Relaxed structures from a DFT study of Ta on Al's site in RuAl (Pm-3m)

They can include metastable forms and reference structures, such as a clean host or a free molecule. Learned potentials proposed many of the starting structures, and made any amorphous part.

A periodic cell (Al63Ru64Ta), relaxed in PBEsol:
128
Lattice="11.9032 0 0 0 11.9032 0 0 0 11.9032" pbc="T T T"
Ta 1.489 1.489 1.486
Al 4.477 1.488 1.487
Al 7.441 1.488 1.487
Al 10.405 1.488 1.487
Al 1.49 4.475 1.486
Al 4.479 4.478 1.487
Al 7.441 4.463 1.487
Al 10.403 4.477 1.487
Al 1.489 7.44 1.487
Al 4.465 7.439 1.487
Al 7.441 7.44 1.487
Al 10.418 7.44 1.487
Al 1.49 10.404 1.487
Al 4.479 10.402 1.487
Al 7.441 10.416 1.487
Al 10.402 10.402 1.487
Ru 5.95 -0.001 2.976
Ru 8.932 -0.001 2.976
Ru 3 2.999 2.997
Ru 5.95 2.978 2.975
Ru 8.932 2.977 2.976
Ru 11.883 2.999 2.998
Ru 0 5.948 2.976
Ru 2.978 5.948 2.976
Ru 5.957 5.955 2.976
Ru 8.925 5.956 2.976
Ru 0 8.931 2.976
Ru 2.979 8.931 2.976
Ru 5.957 8.924 2.976
Ru 8.925 8.924 2.976
Ru 3 11.881 2.998
Ru 11.882 11.88 2.998
Al 1.489 1.489 4.475
Al 4.48 1.488 4.476
Al 7.441 1.488 4.462
Al 10.403 1.488 4.476
Al 1.49 4.477 4.477
Al 4.484 4.483 4.482
Al 7.441 4.464 4.463
Al 10.397 4.483 4.482
Al 1.489 7.44 4.462
Al 4.465 7.44 4.462
Al 7.441 7.44 4.463
Al 10.417 7.44 4.462
Al 1.49 10.402 4.476
Al 4.485 10.396 4.482
Al 7.441 10.415 4.463
Al 10.397 10.396 4.482
Ru 2.978 -0.001 5.947
Ru 0 2.977 5.948
Ru 2.979 2.977 5.948
Ru 0 11.902 5.947
Ru 5.957 -0.001 5.955
Ru 8.925 -0.001 5.954
Ru 5.957 2.977 5.955
Ru 8.925 2.977 5.955
Ru 0 5.955 5.954
Ru 2.978 5.956 5.955
Ru 5.958 5.956 5.955
Ru 8.925 5.956 5.955
Ru 0 8.924 5.955
Ru 2.979 8.924 5.954
Ru 5.957 8.923 5.955
Ru 8.924 8.923 5.955
Al 1.489 1.488 7.438
Al 4.465 1.488 7.439
Al 7.441 1.488 7.439
Al 10.418 1.488 7.438
Al 1.489 4.463 7.439
Al 4.465 4.464 7.439
Al 7.441 4.465 7.438
Al 10.417 4.464 7.439
Al 1.489 7.44 7.438
Al 4.466 7.44 7.438
Al 7.441 7.44 7.438
Al 10.416 7.439 7.438
Al 1.49 10.416 7.438
Al 4.465 10.416 7.438
Al 7.441 10.415 7.438
Al 10.417 10.416 7.438
Ru 2.978 -0.001 8.929
Ru 5.957 -0.001 8.922
Ru 8.925 -0.001 8.922
Ru 0 2.977 8.929
Ru 2.978 2.977 8.93
Ru 5.957 2.977 8.922
Ru 8.925 2.977 8.922
Ru 0.001 5.956 8.922
Ru 2.978 5.956 8.922
Ru 5.958 5.956 8.922
Ru 8.924 5.957 8.922
Ru 0 8.924 8.922
Ru 2.979 8.923 8.922
Ru 5.957 8.923 8.922
Ru 8.925 8.923 8.922
Ru 0 11.902 8.929
Al 1.489 1.488 10.403
Al 4.48 1.488 10.4
Al 7.441 1.489 10.415
Al 10.403 1.488 10.4
Al 1.489 4.477 10.401
Al 4.485 4.484 10.395
Al 7.441 4.464 10.414
Al 10.397 4.484 10.395
Al 1.489 7.44 10.415
Al 4.465 7.44 10.414
Al 7.441 7.44 10.413
Al 10.417 7.44 10.414
Al 1.49 10.402 10.4
Al 4.485 10.396 10.395
Al 7.441 10.415 10.414
Al 10.397 10.396 10.395
Ru 8.931 -0.001 11.9
Ru 3.001 2.998 11.878
Ru 5.95 2.977 11.901
Ru 8.932 2.977 11.9
Ru 11.881 2.998 11.879
Ru 0 5.948 11.901
Ru 2.978 5.949 11.901
Ru 5.957 5.956 11.901
Ru 8.925 5.956 11.901
Ru 0 8.931 11.901
Ru 2.979 8.931 11.901
Ru 5.957 8.924 11.901
Ru 8.925 8.924 11.901
Ru 3.001 11.88 11.879
Ru 5.951 11.902 11.901
Ru 11.882 11.88 11.879
